Relaxed structures from a DFT study of the aqueous cleavage of the Si-O bond of Si(C3H7)(OH)2-OSiH3 (a cluster model of a low-k film or a silane's monolayer) by water; 3 further explicit waters

They can include metastable forms and fragments. Learned potentials proposed many of the starting structures.

The reactants' complex (3 C, 20 H, 7 O and 2 Si atoms, singlet), relaxed in B3LYP-D4 in a continuum of water:
32
pbc="F F F"
C 3.289 -0.775 0.177
C 2.671 0.191 1.19
C 1.656 1.18 0.585
Si 0.177 0.445 -0.25
O -0.385 -0.791 0.689
O -1.018 1.564 -0.49
O 0.506 -0.101 -1.756
Si 0.431 -1.299 -2.877
O -1.234 0.218 3.143
O -3.147 0.336 -1.792
O -1.948 2.538 1.851
O -2.561 -1.951 -0.386
H 3.751 -0.23 -0.663
H 4.069 -1.396 0.646
H 2.536 -1.46 -0.246
H 2.183 -0.385 1.994
H 3.477 0.766 1.677
H 2.155 1.837 -0.151
H 1.275 1.852 1.374
H -1.176 -1.29 0.342
H -1.398 1.982 0.33
H -0.723 -1.065 -3.78
H 1.685 -1.284 -3.665
H 0.275 -2.616 -2.214
H -0.471 0.313 3.734
H -0.881 -0.233 2.341
H -2.941 0.281 -2.738
H -2.415 0.869 -1.402
H -2.912 2.631 1.876
H -1.748 1.753 2.421
H -2.849 -1.207 -0.973
H -2.327 -2.674 -0.988

The products' complex (3 C, 20 H, 7 O and 2 Si atoms, singlet), relaxed in B3LYP-D4 in a continuum of water:
32
pbc="F F F"
C 0.865 -3.776 0.069
C 1.36 -2.33 0.082
C 0.597 -1.438 1.078
Si 1.187 0.314 1.167
O 0.398 1.219 2.28
O 2.769 0.398 1.65
O -1.182 0.396 -1.755
Si -1.398 -1.034 -2.56
O -1.214 3.159 1.284
O 0.999 0.968 -0.343
O 0.846 3.636 -0.472
O -2.982 1.83 -0.265
H 1.425 -4.389 -0.656
H 0.978 -4.241 1.063
H -0.203 -3.824 -0.201
H 2.439 -2.316 0.321
H 1.278 -1.905 -0.934
H -0.479 -1.426 0.827
H 0.664 -1.868 2.094
H -0.223 1.928 1.973
H 3.4 -0.205 1.228
H -0.218 -1.349 -3.404
H -2.598 -0.855 -3.409
H -1.624 -2.158 -1.617
H -1.927 2.71 0.753
H -1.662 3.788 1.869
H -0.337 0.566 -1.251
H 1.058 1.961 -0.436
H 1.573 4.116 -0.047
H 0.105 3.655 0.181
H -3.507 1.2 0.252
H -2.386 1.271 -0.82

An intermediate (3 C, 20 H, 7 O and 2 Si atoms, singlet), relaxed in B3LYP-D4 in a continuum of water:
32
pbc="F F F"
C -1 -3.147 2.694
C -0.33 -2.028 1.894
C -1.251 -1.396 0.834
Si -0.387 -0.04 -0.153
O -1.223 0.694 -1.477
O 1.192 0.52 0.209
O 0.336 -1.191 -1.303
Si 1.809 -1.786 -1.622
O -0.99 1.299 0.914
O -0.568 3.825 0.356
O 2.199 2.183 -1.73
O -0.227 3.006 -2.011
H -1.893 -2.773 3.225
H -1.329 -3.965 2.031
H -0.318 -3.576 3.446
H 0.577 -2.426 1.406
H 0.025 -1.247 2.59
H -2.153 -1.002 1.334
H -1.592 -2.182 0.139
H -1.111 0.158 -2.278
H 1.196 1.155 0.94
H 1.671 -2.93 -2.566
H 2.709 -0.789 -2.271
H 2.512 -2.293 -0.41
H -1.924 1.196 1.142
H 2.563 1.672 -2.47
H -0.764 2.876 0.653
H -1.379 4.33 0.518
H 1.955 1.511 -1.043
H -0.378 3.484 -1.099
H -0.696 2.1 -1.873
H 0.768 2.762 -2.019

An intermediate (3 C, 20 H, 7 O and 2 Si atoms, singlet), relaxed in B3LYP-D4 in a continuum of water:
32
pbc="F F F"
C -2.022 -2.61 2.36
C -1.588 -1.321 1.658
C -0.498 -1.567 0.609
Si 0.265 -0.234 -0.464
O -0.59 0.336 -1.799
O 1.494 0.741 0.14
O 1.305 -1.251 -1.378
Si 1.956 -2.74 -1.465
O -0.886 1.222 0.539
O -0.484 3.765 -0.123
O 2.049 3.327 0.891
O -0.378 2.932 -2.744
H -2.42 -3.341 1.637
H -1.17 -3.086 2.875
H -2.805 -2.418 3.112
H -1.23 -0.599 2.409
H -2.471 -0.858 1.184
H -0.862 -2.322 -0.114
H 0.367 -2.05 1.102
H -0.369 -0.171 -2.595
H 2.363 0.429 -0.156
H 2.934 -2.771 -2.582
H 2.665 -3.1 -0.207
H 0.918 -3.775 -1.719
H -1.841 1.075 0.467
H 2.085 3.392 1.857
H 0.436 3.804 0.226
H -0.745 2.182 0.276
H 1.855 2.378 0.703
H -0.388 3.629 -1.096
H -0.433 1.995 -2.437
H 0.489 3.005 -3.17

A reactant or product on its own (3 C, 10 H, 3 O and 1 Si atoms, singlet), relaxed in B3LYP-D4 in a continuum of water:
17
pbc="F F F"
C 0.196 0.888 -2.454
C -0.333 0.103 -1.252
C 0.481 0.35 0.03
Si -0.121 -0.543 1.533
O 0.934 -0.155 2.742
O -0.247 -2.178 1.348
O -1.677 -0.181 1.947
H 0.166 1.973 -2.26
H -0.399 0.69 -3.36
H 1.243 0.619 -2.672
H -0.33 -0.975 -1.489
H -1.39 0.37 -1.078
H 1.537 0.067 -0.131
H 0.496 1.43 0.267
H 0.796 -0.532 3.624
H 0.553 -2.674 1.119
H -1.905 0.75 2.086
